Relaxed surfaces of ScHf3Si4 (Pmm2)

Miller indices refer to the conventional cell with roughly a = 3.8 Å, b = 3.7 Å, c = 9.8 Å. A slab's termination, or an adsorbate's site, needn't be the most stable one. Unless it was free, the lattice is the bulk crystal's, which may come from another functional.

A (001) slab (6 Hf, 2 Sc and 8 Si atoms), relaxed in r2SCAN with the first 8 atoms held:
16
Lattice="3.7167 0 0 0 3.741 0 0 0 32.5761" pbc="T T F"
Hf 0 1.87 12.402
Si 1.858 0 13.06
Si 0 0 14.624
Hf 1.858 1.87 15.242
Sc 0 0 17.334
Si 1.858 1.87 17.986
Si 0 1.87 19.53
Hf 1.858 0 20.192
Sc 0 0 7.602
Si 1.858 1.87 8.101
Si 0 1.87 9.717
Hf 1.858 0 10.339
Hf 0 1.87 22.265
Si 1.858 0 22.879
Si 0 0 24.753
Hf 1.858 1.87 24.872

A (111) slab (15 Hf, 5 Sc and 20 Si atoms), relaxed in r2SCAN with the first 12 atoms held:
40
Lattice="5.2734 0 0 2.6195 10.181 0 0 0 26.0603" pbc="T T F"
Si 1.31 4.339 10.918
Si 5.256 9.438 10.92
Si 1.327 0.407 12.593
Si 5.273 5.509 12.596
Hf 3.964 1.047 12.765
Hf 2.637 6.106 12.756
Hf 1.327 3.021 13.294
Sc 5.273 8.126 13.298
Si 3.964 3.656 13.464
Si 2.637 8.756 13.467
Si 2.654 4.826 15.143
Si 6.6 9.905 15.14
Si 1.309 1.871 7.39
Si 5.265 6.896 7.378
Hf 3.892 2.406 7.821
Hf 2.58 7.446 7.803
Si 5.219 0.003 8.146
Si 3.9 5.039 8.127
Sc 5.194 9.528 8.183
Hf 1.265 4.438 8.278
Si 3.958 1.079 10.073
Si 2.65 6.18 10.078
Hf 1.307 1.739 10.197
Hf 5.269 6.793 10.177
Hf 3.945 3.722 10.735
Sc 2.63 8.82 10.72
Hf 1.343 0.341 15.34
Hf 5.286 5.413 15.324
Hf 3.977 2.34 15.857
Sc 2.656 7.432 15.882
Si 1.328 2.989 15.979
Si 5.277 8.089 16.036
Hf 2.715 4.709 17.78
Hf 6.659 9.851 17.801
Si 5.34 4.095 17.9
Si 4.022 9.22 17.933
Hf 1.394 1.688 18.245
Sc 5.327 6.776 18.402
Si 3.972 2.243 18.665
Si 2.635 7.372 18.656

A (110) slab (12 Hf, 4 Sc and 16 Si atoms), relaxed in r2SCAN with the first 16 atoms held:
32
Lattice="5.2734 0 0 0 9.8337 0 0 0 24.2282" pbc="T T F"
Si 1.327 0.775 10.137
Hf 3.964 1.437 10.137
Hf 1.327 3.481 10.137
Si 3.964 4.139 10.137
Si 2.654 5.704 11.455
Hf 0.017 6.322 11.455
Sc 2.654 8.413 11.455
Si 0.017 9.065 11.455
Si 3.981 0.775 12.773
Hf 1.344 1.437 12.773
Hf 3.981 3.481 12.773
Si 1.344 4.139 12.773
Si 0.034 5.704 14.092
Hf 2.671 6.322 14.092
Sc 0.034 8.413 14.092
Si 2.671 9.065 14.092
Si 3.944 0.824 7.378
Si 1.323 4.133 7.389
Hf 1.262 1.49 7.629
Hf 3.891 3.472 7.635
Si 5.221 5.73 8.597
Si 2.577 9.045 8.575
Sc 5.205 8.458 8.787
Hf 2.574 6.252 8.861
Hf 4.064 1.388 15.356
Hf 1.409 3.556 15.361
Si 1.43 0.858 15.631
Si 4.049 4.07 15.655
Hf 0.097 6.374 16.584
Sc 2.736 8.409 16.697
Si 2.687 5.678 16.838
Si 0.043 9.097 16.803

A (010) slab (9 Hf, 3 Sc and 12 Si atoms), relaxed in r2SCAN with the first 8 atoms held:
24
Lattice="3.741 0 0 0 9.8337 0 0 0 24.2917" pbc="T T F"
Si 1.87 0.775 11.217
Hf 1.87 3.481 11.217
Si 0 5.704 11.217
Sc 0 8.413 11.217
Hf 0 1.437 13.075
Si 0 4.139 13.075
Hf 1.87 6.322 13.075
Si 1.87 9.065 13.075
Si 1.87 0.684 7.418
Si 0 5.482 7.422
Sc 0 8.424 7.512
Hf 1.87 3.467 7.68
Hf 0 1.415 9.339
Hf 1.87 6.286 9.299
Si 1.87 9.052 9.32
Si 0 4.123 9.396
Si 1.87 0.79 14.918
Si 0 5.722 14.919
Hf 1.87 3.509 14.977
Sc 0 8.433 15.009
Hf 0 1.449 16.623
Hf 1.87 6.331 16.646
Si 0 4.295 16.877
Si 1.87 9.265 16.911

A (110) slab (24 Hf, 8 Sc and 32 Si atoms), relaxed in r2SCAN:
64
Lattice="5.2734 0 0 0 19.6673 0 0 0 25.5466" pbc="T T F"
Si 3.944 10.676 7.436
Si 1.311 13.974 7.464
Hf 1.258 11.336 7.72
Hf 3.876 13.315 7.742
Si 2.585 9.063 8.615
Si 0.019 5.689 8.651
Si 5.216 15.546 8.675
Si 2.647 18.893 8.702
Sc 5.214 8.446 8.817
Sc 5.232 18.247 8.81
Hf 2.608 6.329 8.923
Hf 2.57 16.099 8.943
Si 1.27 0.845 9.833
Si 3.939 4.051 9.807
Hf 3.905 1.362 10.132
Hf 1.305 3.55 10.119
Si 1.326 10.604 10.244
Hf 3.95 11.271 10.194
Hf 1.312 13.324 10.215
Si 3.959 13.982 10.276
Si 2.682 5.676 11.447
Hf 0.023 6.299 11.383
Sc 2.652 8.39 11.439
Sc 2.645 18.251 11.407
Si 0.027 18.918 11.43
Si 0.004 9.035 11.474
Si 2.635 15.564 11.535
Hf 0.006 16.162 11.469
Si 3.975 0.774 12.728
Hf 1.344 1.413 12.664
Hf 3.986 3.476 12.653
Si 1.345 4.113 12.714
Si 3.987 10.608 12.819
Si 1.343 13.947 12.832
Hf 1.344 11.247 12.882
Hf 3.976 13.309 12.893
Si 0.053 5.73 14.011
Hf 2.682 6.328 14.078
Sc 0.043 8.417 14.14
Si 2.661 9.084 14.116
Si 0.006 15.51 14.1
Sc 0.036 18.223 14.108
Si 2.684 18.869 14.072
Hf 2.665 16.133 14.164
Si 1.362 0.77 15.303
Hf 1.376 3.49 15.332
Si 4.002 4.148 15.271
Hf 4.012 1.437 15.352
Hf 4.056 11.195 15.414
Hf 1.383 13.384 15.428
Si 1.418 10.679 15.714
Si 4.022 13.884 15.74
Hf 0.118 6.265 16.604
Hf 0.08 16.163 16.624
Sc 2.73 8.413 16.737
Sc 2.747 18.28 16.73
Si 0.042 9.059 16.845
Si 2.746 5.712 16.872
Si 2.67 15.523 16.896
Si 0.103 18.897 16.931
Hf 1.43 1.502 17.826
Hf 4.086 3.481 17.805
Si 4.018 0.843 18.111
Si 1.377 4.14 18.082
